Relaxed structures from a DFT study of the reaction O-H* + BCl3 → O-BCl2* + HCl (first ligand exchange) on Si(100)-(2×1), with one OH and one H on each dimer, and every OH on the same side of the row

They can include metastable forms, forms that only their symmetry keeps from distorting, and reference structures, such as a clean host or a free molecule. Many lattices were held, and may come from another functional. Learned potentials proposed many of the starting structures, and made any amorphous part.

A slab (1 B, 3 Cl, 24 H, 4 O and 56 Si atoms), relaxed in r2SCAN+rVV10 with the first 32 atoms held:
88
Lattice="10.8715 0 0 0 10.8715 0 0 0 27.5" pbc="T T F"
H 0.806 0.806 6.006
H 6.239 0.804 6
H 1.912 1.912 6.006
H 7.35 1.914 6
H 3.524 3.524 6.006
H 8.957 3.522 6
H 4.63 4.63 6.006
H 10.068 4.632 6
H 0.804 6.239 6
H 6.242 6.242 6.006
H 7.348 7.348 6.006
H 1.914 7.35 6
H 3.522 8.957 6
H 8.959 8.959 6.006
H 4.632 10.068 6
H 10.066 10.066 6.006
Si 0 0 6.928
Si 5.436 0 6.928
Si 2.718 2.718 6.928
Si 8.154 2.718 6.928
Si 0 5.436 6.928
Si 5.436 5.436 6.928
Si 2.718 8.154 6.928
Si 8.154 8.154 6.928
Si 4.077 1.359 8.287
Si 9.513 1.359 8.287
Si 1.359 4.077 8.287
Si 6.795 4.077 8.287
Si 4.077 6.795 8.287
Si 9.513 6.795 8.287
Si 1.359 9.513 8.287
Si 6.795 9.513 8.287
Si 8.134 0.027 9.644
Si 5.471 2.701 9.638
Si 10.846 2.739 9.643
Si 8.163 5.41 9.644
Si 2.696 5.462 9.642
Si 0.025 8.144 9.641
Si 5.412 8.173 9.645
Si 2.735 10.838 9.64
Si 1.341 1.337 10.912
Si 4.101 4.094 10.907
Si 6.778 6.782 10.93
Si 9.52 9.526 10.924
Si 6.809 1.373 11.081
Si 9.498 4.068 11.076
Si 1.363 6.81 11.072
Si 4.071 9.505 11.08
Si 2.77 2.67 12.162
Si 8.182 8.124 12.205
Si 10.85 0.018 12.286
Si 5.418 5.443 12.292
Si 10.856 5.449 12.435
Si 5.449 10.869 12.445
Si 8.155 2.725 12.516
Si 2.715 8.153 12.501
Si 1.46 3.989 13.555
Si 6.878 9.42 13.637
Si 4.033 1.42 13.7
Si 9.45 6.862 13.728
Si 1.281 9.586 13.743
Si 9.544 1.289 13.824
Si 6.73 4.165 13.765
Si 4.118 6.733 13.81
Si 0.591 2.226 14.819
Si 2.257 0.497 14.933
Si 4.935 3.206 14.943
Si 3.164 4.85 14.908
Si 7.648 5.976 14.957
Si 5.952 7.701 14.95
Si 10.368 8.65 14.956
Si 8.598 10.3 14.972
H 2.624 0.193 16.343
H 10.732 8.26 16.349
H 5.25 2.828 16.352
O 0.39 2.999 16.396
O 2.361 4.96 16.394
H 8.017 5.665 16.365
O 5.553 8.23 16.467
O 7.89 10.484 16.459
H 1.021 3.743 16.595
H 6.142 8.914 16.818
Cl 8.603 2.833 16.989
H 8.415 0.095 17.117
H 2.832 5.295 17.166
B 10.347 2.569 17.543
Cl 10.645 0.746 17.791
Cl 10.812 3.575 18.977

A slab (1 B, 3 Cl, 24 H, 4 O and 56 Si atoms), relaxed in r2SCAN+rVV10 with the first 32 atoms held:
88
Lattice="10.8715 0 0 0 10.8715 0 0 0 27.5" pbc="T T F"
H 0.806 0.806 6.006
H 6.239 0.804 6
H 1.912 1.912 6.006
H 7.35 1.914 6
H 3.524 3.524 6.006
H 8.957 3.522 6
H 4.63 4.63 6.006
H 10.068 4.632 6
H 0.804 6.239 6
H 6.242 6.242 6.006
H 7.348 7.348 6.006
H 1.914 7.35 6
H 3.522 8.957 6
H 8.959 8.959 6.006
H 4.632 10.068 6
H 10.066 10.066 6.006
Si 0 0 6.928
Si 5.436 0 6.928
Si 2.718 2.718 6.928
Si 8.154 2.718 6.928
Si 0 5.436 6.928
Si 5.436 5.436 6.928
Si 2.718 8.154 6.928
Si 8.154 8.154 6.928
Si 4.077 1.359 8.287
Si 9.513 1.359 8.287
Si 1.359 4.077 8.287
Si 6.795 4.077 8.287
Si 4.077 6.795 8.287
Si 9.513 6.795 8.287
Si 1.359 9.513 8.287
Si 6.795 9.513 8.287
Si 8.134 0.025 9.642
Si 5.463 2.697 9.642
Si 10.845 2.739 9.643
Si 8.177 5.406 9.64
Si 2.697 5.459 9.64
Si 0.023 8.136 9.643
Si 5.413 8.176 9.64
Si 2.73 10.855 9.645
Si 1.343 1.358 10.93
Si 4.082 4.082 10.914
Si 6.794 6.786 10.909
Si 9.519 9.523 10.922
Si 6.808 1.368 11.079
Si 9.504 4.064 11.084
Si 1.359 6.793 11.073
Si 4.074 9.517 11.068
Si 2.726 2.715 12.22
Si 5.45 5.426 12.242
Si 8.168 8.135 12.211
Si 10.86 0.005 12.275
Si 5.443 0.005 12.452
Si 8.161 2.708 12.512
Si 0 5.423 12.462
Si 2.721 8.154 12.463
Si 4.018 1.434 13.698
Si 1.437 4.004 13.703
Si 4.146 6.725 13.707
Si 9.452 6.854 13.705
Si 6.867 9.428 13.668
Si 1.297 9.568 13.725
Si 9.566 1.272 13.806
Si 6.718 4.137 13.751
Si 2.259 0.476 14.921
Si 0.565 2.193 14.925
Si 4.895 3.232 14.936
Si 3.2 4.951 14.938
Si 7.643 5.963 14.912
Si 5.929 7.669 14.92
Si 10.382 8.628 14.932
Si 8.629 10.287 14.959
H 2.66 0.134 16.316
H 5.181 2.854 16.346
H 8.021 5.657 16.332
H 10.735 8.242 16.331
O 0.293 2.735 16.495
O 2.696 5.374 16.459
O 5.455 8.094 16.455
O 8.011 10.474 16.496
H 3.243 6.01 16.933
H 6.012 8.758 16.881
Cl 7.957 2.603 17.087
H 8.195 3.87 17.088
H 8.659 10.727 17.168
B 0.114 2.232 17.705
Cl 10.858 0.465 17.968
Cl 0.075 3.265 19.118

A slab (1 B, 3 Cl, 24 H, 4 O and 56 Si atoms), relaxed in r2SCAN+rVV10 with the first 32 atoms held:
88
Lattice="10.8715 0 0 0 10.8715 0 0 0 27.5" pbc="T T F"
H 0.806 0.806 6.005
H 6.239 0.804 6
H 1.912 1.912 6.005
H 7.35 1.914 6
H 3.524 3.524 6.005
H 8.957 3.522 6
H 4.63 4.63 6.005
H 10.068 4.632 6
H 0.804 6.239 6
H 6.242 6.242 6.005
H 7.348 7.348 6.005
H 1.914 7.35 6
H 3.522 8.957 6
H 8.959 8.959 6.005
H 4.632 10.068 6
H 10.066 10.066 6.005
Si 0 0 6.928
Si 5.436 0 6.928
Si 2.718 2.718 6.928
Si 8.154 2.718 6.928
Si 0 5.436 6.928
Si 5.436 5.436 6.928
Si 2.718 8.154 6.928
Si 8.154 8.154 6.928
Si 4.077 1.359 8.287
Si 9.513 1.359 8.287
Si 1.359 4.077 8.287
Si 6.795 4.077 8.287
Si 4.077 6.795 8.287
Si 9.513 6.795 8.287
Si 1.359 9.513 8.287
Si 6.795 9.513 8.287
Si 8.134 0.027 9.644
Si 5.471 2.701 9.637
Si 10.845 2.74 9.642
Si 8.162 5.41 9.644
Si 2.696 5.462 9.641
Si 0.024 8.144 9.641
Si 5.412 8.173 9.645
Si 2.734 10.838 9.639
Si 1.341 1.336 10.91
Si 4.101 4.094 10.906
Si 6.777 6.782 10.93
Si 9.519 9.526 10.925
Si 6.809 1.373 11.08
Si 9.497 4.068 11.076
Si 1.363 6.81 11.071
Si 4.071 9.505 11.079
Si 2.771 2.669 12.158
Si 8.18 8.124 12.205
Si 10.849 0.019 12.285
Si 5.418 5.442 12.291
Si 10.855 5.449 12.434
Si 5.45 10.869 12.444
Si 8.154 2.725 12.516
Si 2.715 8.152 12.5
Si 1.461 3.989 13.55
Si 6.878 9.421 13.639
Si 4.033 1.421 13.699
Si 9.45 6.862 13.728
Si 1.282 9.586 13.741
Si 9.544 1.29 13.824
Si 6.73 4.165 13.766
Si 4.118 6.734 13.809
Si 0.595 2.227 14.814
Si 2.258 0.497 14.93
Si 4.934 3.207 14.942
Si 3.162 4.851 14.905
Si 7.646 5.978 14.959
Si 5.95 7.702 14.951
Si 10.369 8.651 14.953
Si 8.6 10.3 14.972
H 2.622 0.195 16.341
H 10.733 8.264 16.347
H 5.248 2.828 16.351
O 0.397 3.003 16.389
O 2.354 4.961 16.389
H 8.012 5.671 16.368
O 5.545 8.226 16.468
O 7.897 10.477 16.462
H 1.026 3.749 16.588
H 6.134 8.907 16.824
Cl 8.602 2.837 16.932
H 8.434 0.073 17.122
H 2.818 5.305 17.16
B 10.335 2.581 17.52
Cl 10.632 0.759 17.789
Cl 10.769 3.596 18.955

A slab (1 B, 3 Cl, 24 H, 4 O and 56 Si atoms), relaxed in r2SCAN+rVV10 with the first 32 atoms held:
88
Lattice="10.8715 0 0 0 10.8715 0 0 0 27.5" pbc="T T F"
H 0.806 0.806 6.005
H 6.239 0.804 6
H 1.912 1.912 6.005
H 7.35 1.914 6
H 3.524 3.524 6.005
H 8.957 3.522 6
H 4.63 4.63 6.005
H 10.068 4.632 6
H 0.804 6.239 6
H 6.242 6.242 6.005
H 7.348 7.348 6.005
H 1.914 7.35 6
H 3.522 8.957 6
H 8.959 8.959 6.005
H 4.632 10.068 6
H 10.066 10.066 6.005
Si 0 0 6.928
Si 5.436 0 6.928
Si 2.718 2.718 6.928
Si 8.154 2.718 6.928
Si 0 5.436 6.928
Si 5.436 5.436 6.928
Si 2.718 8.154 6.928
Si 8.154 8.154 6.928
Si 4.077 1.359 8.287
Si 9.513 1.359 8.287
Si 1.359 4.077 8.287
Si 6.795 4.077 8.287
Si 4.077 6.795 8.287
Si 9.513 6.795 8.287
Si 1.359 9.513 8.287
Si 6.795 9.513 8.287
Si 8.133 0.027 9.643
Si 5.471 2.701 9.637
Si 10.845 2.74 9.642
Si 8.162 5.41 9.644
Si 2.696 5.463 9.641
Si 0.024 8.145 9.641
Si 5.412 8.173 9.645
Si 2.734 10.838 9.639
Si 1.341 1.336 10.91
Si 4.101 4.094 10.906
Si 6.776 6.782 10.93
Si 9.519 9.526 10.924
Si 6.808 1.373 11.08
Si 9.497 4.069 11.075
Si 1.363 6.81 11.072
Si 4.071 9.504 11.08
Si 2.771 2.669 12.158
Si 8.18 8.125 12.206
Si 10.85 0.018 12.285
Si 5.418 5.442 12.292
Si 10.855 5.45 12.434
Si 5.449 10.869 12.445
Si 8.155 2.724 12.515
Si 2.715 8.152 12.501
Si 1.461 3.989 13.55
Si 6.877 9.421 13.64
Si 4.032 1.42 13.699
Si 9.449 6.861 13.728
Si 1.281 9.586 13.741
Si 9.546 1.29 13.824
Si 6.731 4.163 13.765
Si 4.119 6.734 13.811
Si 0.594 2.227 14.815
Si 2.256 0.495 14.931
Si 4.936 3.204 14.942
Si 3.164 4.848 14.905
Si 7.647 5.975 14.959
Si 5.952 7.701 14.953
Si 10.367 8.651 14.953
Si 8.599 10.302 14.972
H 2.624 0.192 16.342
H 10.732 8.265 16.348
H 5.251 2.826 16.351
O 0.393 3.006 16.388
O 2.358 4.957 16.389
H 8.015 5.666 16.367
O 5.553 8.227 16.471
O 7.898 10.48 16.463
H 1.027 3.749 16.587
H 6.138 8.912 16.823
Cl 8.602 2.837 16.956
H 8.433 0.081 17.122
H 2.822 5.299 17.162
B 10.34 2.583 17.529
Cl 10.644 0.763 17.798
Cl 10.785 3.604 18.958

A slab (1 B, 3 Cl, 24 H, 4 O and 56 Si atoms), relaxed in r2SCAN+rVV10 with the first 32 atoms held:
88
Lattice="10.8715 0 0 0 10.8715 0 0 0 27.5" pbc="T T F"
H 0.806 0.806 6.005
H 6.239 0.804 6
H 1.912 1.912 6.005
H 7.35 1.914 6
H 3.524 3.524 6.005
H 8.957 3.522 6
H 4.63 4.63 6.005
H 10.068 4.632 6
H 0.804 6.239 6
H 6.242 6.242 6.005
H 7.348 7.348 6.005
H 1.914 7.35 6
H 3.522 8.957 6
H 8.959 8.959 6.005
H 4.632 10.068 6
H 10.066 10.066 6.005
Si 0 0 6.928
Si 5.436 0 6.928
Si 2.718 2.718 6.928
Si 8.154 2.718 6.928
Si 0 5.436 6.928
Si 5.436 5.436 6.928
Si 2.718 8.154 6.928
Si 8.154 8.154 6.928
Si 4.077 1.359 8.287
Si 9.513 1.359 8.287
Si 1.359 4.077 8.287
Si 6.795 4.077 8.287
Si 4.077 6.795 8.287
Si 9.513 6.795 8.287
Si 1.359 9.513 8.287
Si 6.795 9.513 8.287
Si 8.129 0.025 9.641
Si 5.457 2.702 9.642
Si 10.848 2.741 9.641
Si 8.172 5.412 9.641
Si 2.695 5.461 9.643
Si 0.028 8.131 9.639
Si 5.412 8.177 9.643
Si 2.738 10.847 9.643
Si 1.356 1.358 10.917
Si 4.084 4.09 10.922
Si 6.788 6.789 10.918
Si 9.515 9.511 10.907
Si 6.792 1.364 11.076
Si 9.509 4.075 11.076
Si 1.366 6.801 11.081
Si 4.073 9.511 11.081
Si 2.739 2.704 12.221
Si 8.174 8.134 12.214
Si 0 10.861 12.237
Si 5.434 5.445 12.261
Si 5.437 0.001 12.469
Si 8.146 2.723 12.477
Si -0.001 5.438 12.463
Si 2.727 8.152 12.495
Si 9.549 1.26 13.721
Si 4.016 1.433 13.729
Si 1.463 4.026 13.683
Si 6.721 4.149 13.737
Si 9.45 6.862 13.721
Si 6.877 9.425 13.671
Si 1.284 9.582 13.73
Si 4.152 6.73 13.771
Si 0.535 2.191 14.805
Si 7.656 5.945 14.94
Si 10.373 8.648 14.947
Si 2.238 0.485 14.953
Si 4.935 3.218 14.958
Si 3.224 4.933 14.987
Si 5.956 7.684 14.965
Si 8.628 10.323 14.955
H 2.603 0.121 16.343
H 5.317 2.831 16.348
H 8.054 5.562 16.331
H 10.739 8.269 16.342
O 0.006 2.783 16.408
H 10.317 3.574 16.438
O 2.766 5.427 16.489
O 5.54 8.191 16.48
O 8.016 10.635 16.464
H 6.107 8.873 16.862
H 8.658 0.077 17.12
H 2.566 4.732 17.135
B 0.359 2.324 17.841
Cl 10.843 0.52 17.926
Cl 2.166 2.614 18.078
Cl 10.189 3.349 18.917

A slab (1 B, 3 Cl, 24 H, 4 O and 56 Si atoms), relaxed in r2SCAN+rVV10 with the first 32 atoms held:
88
Lattice="10.8715 0 0 0 10.8715 0 0 0 27.5" pbc="T T F"
H 0.806 0.806 6.006
H 6.239 0.804 6
H 1.912 1.912 6.006
H 7.35 1.914 6
H 3.524 3.524 6.006
H 8.957 3.522 6
H 4.63 4.63 6.006
H 10.068 4.632 6
H 0.804 6.239 6
H 6.242 6.242 6.006
H 7.348 7.348 6.006
H 1.914 7.35 6
H 3.522 8.957 6
H 8.959 8.959 6.006
H 4.632 10.068 6
H 10.066 10.066 6.006
Si 0 0 6.928
Si 5.436 0 6.928
Si 2.718 2.718 6.928
Si 8.154 2.718 6.928
Si 0 5.436 6.928
Si 5.436 5.436 6.928
Si 2.718 8.154 6.928
Si 8.154 8.154 6.928
Si 4.077 1.359 8.287
Si 9.513 1.359 8.287
Si 1.359 4.077 8.287
Si 6.795 4.077 8.287
Si 4.077 6.795 8.287
Si 9.513 6.795 8.287
Si 1.359 9.513 8.287
Si 6.795 9.513 8.287
Si 8.134 0.026 9.644
Si 5.471 2.701 9.638
Si 10.846 2.739 9.642
Si 8.163 5.41 9.644
Si 2.697 5.462 9.642
Si 0.025 8.144 9.642
Si 5.412 8.173 9.645
Si 2.735 10.837 9.64
Si 1.341 1.336 10.911
Si 4.101 4.093 10.907
Si 6.777 6.782 10.93
Si 9.519 9.525 10.925
Si 6.809 1.372 11.08
Si 9.498 4.068 11.076
Si 1.363 6.809 11.072
Si 4.071 9.504 11.08
Si 2.771 2.668 12.16
Si 8.181 8.123 12.206
Si 10.851 0.017 12.285
Si 5.419 5.44 12.29
Si 10.857 5.447 12.435
Si 5.451 10.867 12.444
Si 8.155 2.723 12.515
Si 2.716 8.15 12.501
Si 1.462 3.987 13.553
Si 6.877 9.418 13.639
Si 4.035 1.419 13.697
Si 9.45 6.859 13.727
Si 1.283 9.584 13.741
Si 9.545 1.287 13.823
Si 6.731 4.162 13.764
Si 4.12 6.731 13.809
Si 0.595 2.222 14.814
Si 2.261 0.494 14.929
Si 4.936 3.204 14.942
Si 3.165 4.848 14.907
Si 7.648 5.973 14.958
Si 5.951 7.698 14.952
Si 10.368 8.649 14.953
Si 8.599 10.298 14.972
H 2.631 0.19 16.338
H 10.733 8.259 16.347
H 5.252 2.825 16.351
O 0.396 2.993 16.391
O 2.361 4.957 16.392
H 8.017 5.66 16.365
O 5.545 8.222 16.469
O 7.893 10.478 16.46
H 1.026 3.737 16.593
H 6.132 8.906 16.824
Cl 8.615 2.822 17
H 8.426 0.077 17.12
H 2.829 5.297 17.163
B 10.361 2.548 17.536
Cl 10.66 0.719 17.756
Cl 10.84 3.53 18.981

A slab (1 B, 2 Cl, 23 H, 4 O and 56 Si atoms), relaxed in r2SCAN+rVV10 with the first 32 atoms held:
86
Lattice="10.8715 0 0 0 10.8715 0 0 0 27.5" pbc="T T F"
H 0.806 0.806 6.005
H 6.239 0.804 6
H 1.912 1.912 6.005
H 7.35 1.914 6
H 3.524 3.524 6.005
H 8.957 3.522 6
H 4.63 4.63 6.005
H 10.068 4.632 6
H 0.804 6.239 6
H 6.242 6.242 6.005
H 7.348 7.348 6.005
H 1.914 7.35 6
H 3.522 8.957 6
H 8.959 8.959 6.005
H 4.632 10.068 6
H 10.066 10.066 6.005
Si 0 0 6.928
Si 5.436 0 6.928
Si 2.718 2.718 6.928
Si 8.154 2.718 6.928
Si 0 5.436 6.928
Si 5.436 5.436 6.928
Si 2.718 8.154 6.928
Si 8.154 8.154 6.928
Si 4.077 1.359 8.287
Si 9.513 1.359 8.287
Si 1.359 4.077 8.287
Si 6.795 4.077 8.287
Si 4.077 6.795 8.287
Si 9.513 6.795 8.287
Si 1.359 9.513 8.287
Si 6.795 9.513 8.287
Si 8.132 0.023 9.642
Si 5.459 2.697 9.64
Si 10.849 2.739 9.643
Si 8.179 5.408 9.639
Si 2.695 5.46 9.642
Si 0.023 8.133 9.641
Si 5.412 8.177 9.641
Si 2.734 10.853 9.644
Si 1.351 1.359 10.929
Si 4.078 4.079 10.915
Si 6.794 6.788 10.907
Si 9.514 9.514 10.917
Si 6.796 1.363 11.076
Si 9.513 4.072 11.08
Si 1.359 6.798 11.078
Si 4.072 9.514 11.073
Si 2.73 2.713 12.232
Si 5.447 5.427 12.232
Si 8.168 8.131 12.218
Si 10.869 10.863 12.255
Si 5.434 0.001 12.463
Si 8.157 2.713 12.484
Si 0.003 5.433 12.473
Si 2.72 8.155 12.477
Si 9.562 1.268 13.75
Si 4.014 1.43 13.722
Si 1.446 4.014 13.712
Si 6.728 4.145 13.726
Si 4.152 6.717 13.709
Si 9.446 6.856 13.722
Si 6.863 9.422 13.673
Si 1.291 9.579 13.738
Si 2.23 0.5 14.946
Si 0.519 2.212 14.899
Si 4.936 3.223 14.939
Si 7.651 5.941 14.935
Si 5.937 7.653 14.926
Si 10.369 8.644 14.941
Si 8.619 10.315 14.945
Si 3.225 4.939 14.954
H 2.612 0.15 16.344
H 5.304 2.851 16.338
H 8.017 5.577 16.337
H 10.722 8.271 16.343
O 0.063 2.78 16.421
O 2.733 5.363 16.48
O 5.43 8.081 16.452
O 7.989 10.583 16.464
H 3.278 6.015 16.934
H 5.977 8.741 16.896
H 8.628 10.834 17.144
B 10.602 2.329 17.616
Cl 10.749 0.592 18.022
Cl 9.982 3.402 18.85

A slab (1 B, 2 Cl, 23 H, 4 O and 56 Si atoms), relaxed in r2SCAN+rVV10 with the first 32 atoms held:
86
Lattice="10.8715 0 0 0 10.8715 0 0 0 27.5" pbc="T T F"
H 0.806 0.806 6.005
H 6.239 0.804 6
H 1.912 1.912 6.005
H 7.35 1.914 6
H 3.524 3.524 6.005
H 8.957 3.522 6
H 4.63 4.63 6.005
H 10.068 4.632 6
H 0.804 6.239 6
H 6.242 6.242 6.005
H 7.348 7.348 6.005
H 1.914 7.35 6
H 3.522 8.957 6
H 8.959 8.959 6.005
H 4.632 10.068 6
H 10.066 10.066 6.005
Si 0 0 6.928
Si 5.436 0 6.928
Si 2.718 2.718 6.928
Si 8.154 2.718 6.928
Si 0 5.436 6.928
Si 5.436 5.436 6.928
Si 2.718 8.154 6.928
Si 8.154 8.154 6.928
Si 4.077 1.359 8.287
Si 9.513 1.359 8.287
Si 1.359 4.077 8.287
Si 6.795 4.077 8.287
Si 4.077 6.795 8.287
Si 9.513 6.795 8.287
Si 1.359 9.513 8.287
Si 6.795 9.513 8.287
Si 8.131 0.026 9.642
Si 5.461 2.702 9.641
Si 10.847 2.739 9.644
Si 8.173 5.406 9.64
Si 2.697 5.459 9.642
Si 0.028 8.136 9.64
Si 5.412 8.175 9.642
Si 2.733 10.847 9.644
Si 1.35 1.354 10.925
Si 4.089 4.088 10.921
Si 6.788 6.781 10.912
Si 9.521 9.522 10.913
Si 6.799 1.369 11.077
Si 9.506 4.068 11.079
Si 1.363 6.798 11.076
Si 4.07 9.508 11.076
Si 2.745 2.7 12.214
Si 8.181 8.123 12.196
Si 10.862 0.003 12.266
Si 5.437 5.441 12.265
Si 5.439 0 12.452
Si 8.15 2.719 12.499
Si 0 5.43 12.458
Si 2.723 8.146 12.488
Si 6.875 9.412 13.633
Si 4.026 1.425 13.72
Si 1.453 4.003 13.668
Si 9.448 6.853 13.712
Si 1.286 9.571 13.729
Si 9.551 1.277 13.779
Si 6.725 4.153 13.75
Si 4.145 6.727 13.768
Si 2.236 0.486 14.929
Si 0.553 2.202 14.878
Si 7.647 5.964 14.939
Si 5.952 7.692 14.945
Si 10.367 8.64 14.934
Si 8.611 10.303 14.932
Si 4.925 3.221 14.951
Si 3.199 4.927 14.966
H 2.573 0.162 16.347
H 5.286 2.835 16.348
H 8.03 5.638 16.344
H 10.72 8.27 16.337
O 0.338 2.763 16.463
O 2.742 5.416 16.478
O 5.561 8.224 16.462
O 7.977 10.532 16.456
H 6.149 8.907 16.811
H 8.288 0.429 16.951
H 2.155 4.842 16.983
Cl 8.591 2.768 17.207
B 10.306 3.227 17.304
Cl 10.777 4.352 18.57

A slab (1 B, 2 Cl, 23 H, 4 O and 56 Si atoms), relaxed in r2SCAN+rVV10 with the first 32 atoms held:
86
Lattice="10.8715 0 0 0 10.8715 0 0 0 27.5" pbc="T T F"
H 0.806 0.806 6.005
H 6.239 0.804 6
H 1.912 1.912 6.005
H 7.35 1.914 6
H 3.524 3.524 6.005
H 8.957 3.522 6
H 4.63 4.63 6.005
H 10.068 4.632 6
H 0.804 6.239 6
H 6.242 6.242 6.005
H 7.348 7.348 6.005
H 1.914 7.35 6
H 3.522 8.957 6
H 8.959 8.959 6.005
H 4.632 10.068 6
H 10.066 10.066 6.005
Si 0 0 6.928
Si 5.436 0 6.928
Si 2.718 2.718 6.928
Si 8.154 2.718 6.928
Si 0 5.436 6.928
Si 5.436 5.436 6.928
Si 2.718 8.154 6.928
Si 8.154 8.154 6.928
Si 4.077 1.359 8.287
Si 9.513 1.359 8.287
Si 1.359 4.077 8.287
Si 6.795 4.077 8.287
Si 4.077 6.795 8.287
Si 9.513 6.795 8.287
Si 1.359 9.513 8.287
Si 6.795 9.513 8.287
Si 8.13 0.021 9.641
Si 5.452 2.693 9.64
Si 10.851 2.742 9.644
Si 8.185 5.414 9.64
Si 2.692 5.458 9.642
Si 0.019 8.126 9.639
Si 5.414 8.178 9.641
Si 2.739 10.859 9.645
Si 1.362 1.371 10.931
Si 4.064 4.068 10.917
Si 6.805 6.798 10.909
Si 9.504 9.5 10.914
Si 6.792 1.359 11.072
Si 9.524 4.082 11.082
Si 1.35 6.788 11.078
Si 4.078 9.519 11.072
Si 5.46 5.411 12.199
Si 0.013 10.843 12.215
Si 2.71 2.732 12.275
Si 8.155 8.144 12.252
Si 5.439 0.001 12.477
Si 8.159 2.717 12.459
Si 0.006 5.433 12.504
Si 2.716 8.152 12.452
Si 4.16 6.708 13.641
Si 9.584 1.263 13.672
Si 4.017 1.431 13.73
Si 6.732 4.139 13.708
Si 9.441 6.862 13.746
Si 6.863 9.446 13.736
Si 1.291 9.565 13.719
Si 1.441 4.035 13.803
Si 2.23 0.479 14.931
Si 0.509 2.159 14.895
Si 4.951 3.22 14.937
Si 7.626 5.942 14.928
Si 5.902 7.633 14.907
Si 10.369 8.661 14.948
Si 3.283 4.973 14.966
Si 8.656 10.378 14.952
H 2.56 0.129 16.344
H 5.338 2.858 16.333
H 7.923 5.582 16.345
H 10.747 8.304 16.348
O 5.278 7.931 16.428
O 10.801 2.345 16.467
O 2.972 5.511 16.501
O 8.13 10.788 16.473
H 3.545 6.232 16.795
H 8.677 0.521 16.99
H 5.818 8.456 17.028
Cl 10.734 4.981 17.101
B 10.32 3.284 17.273
Cl 9.211 2.798 18.561

A slab (1 B, 2 Cl, 23 H, 4 O and 56 Si atoms), relaxed in r2SCAN+rVV10 with the first 32 atoms held:
86
Lattice="10.8715 0 0 0 10.8715 0 0 0 27.5" pbc="T T F"
H 0.806 0.806 6.006
H 6.239 0.804 6
H 1.912 1.912 6.006
H 7.35 1.914 6
H 3.524 3.524 6.006
H 8.957 3.522 6
H 4.63 4.63 6.006
H 10.068 4.632 6
H 0.804 6.239 6
H 6.242 6.242 6.006
H 7.348 7.348 6.006
H 1.914 7.35 6
H 3.522 8.957 6
H 8.959 8.959 6.006
H 4.632 10.068 6
H 10.066 10.066 6.006
Si 0 0 6.928
Si 5.436 0 6.928
Si 2.718 2.718 6.928
Si 8.154 2.718 6.928
Si 0 5.436 6.928
Si 5.436 5.436 6.928
Si 2.718 8.154 6.928
Si 8.154 8.154 6.928
Si 4.077 1.359 8.287
Si 9.513 1.359 8.287
Si 1.359 4.077 8.287
Si 6.795 4.077 8.287
Si 4.077 6.795 8.287
Si 9.513 6.795 8.287
Si 1.359 9.513 8.287
Si 6.795 9.513 8.287
Si 8.132 0.023 9.643
Si 5.459 2.697 9.641
Si 10.849 2.74 9.644
Si 8.179 5.409 9.64
Si 2.695 5.46 9.642
Si 0.023 8.133 9.642
Si 5.412 8.177 9.641
Si 2.733 10.854 9.645
Si 1.35 1.36 10.93
Si 4.077 4.079 10.915
Si 6.795 6.788 10.908
Si 9.514 9.514 10.919
Si 6.797 1.363 11.077
Si 9.513 4.072 11.081
Si 1.359 6.797 11.079
Si 4.072 9.514 11.073
Si 2.728 2.714 12.236
Si 5.447 5.426 12.232
Si 8.167 8.131 12.22
Si 10.868 10.865 12.257
Si 5.435 0.001 12.463
Si 8.158 2.713 12.485
Si 0.003 5.432 12.475
Si 2.72 8.154 12.477
Si 4.016 1.431 13.721
Si 1.443 4.012 13.72
Si 6.729 4.145 13.726
Si 4.151 6.716 13.708
Si 9.446 6.856 13.723
Si 6.861 9.422 13.676
Si 1.291 9.577 13.738
Si 9.562 1.268 13.755
Si 2.234 0.497 14.943
Si 0.521 2.206 14.908
Si 4.937 3.223 14.939
Si 7.65 5.94 14.936
Si 5.934 7.651 14.928
Si 10.368 8.645 14.941
Si 8.618 10.314 14.947
Si 3.225 4.939 14.955
H 2.622 0.146 16.34
H 5.306 2.848 16.337
H 8.016 5.576 16.338
H 10.723 8.273 16.343
O 0.078 2.757 16.443
O 2.735 5.367 16.48
O 5.424 8.074 16.454
O 7.987 10.58 16.465
H 3.287 6.01 16.939
H 5.969 8.732 16.902
H 8.629 10.821 17.147
B 10.654 2.27 17.634
Cl 10.777 0.516 17.973
Cl 10.108 3.307 18.932
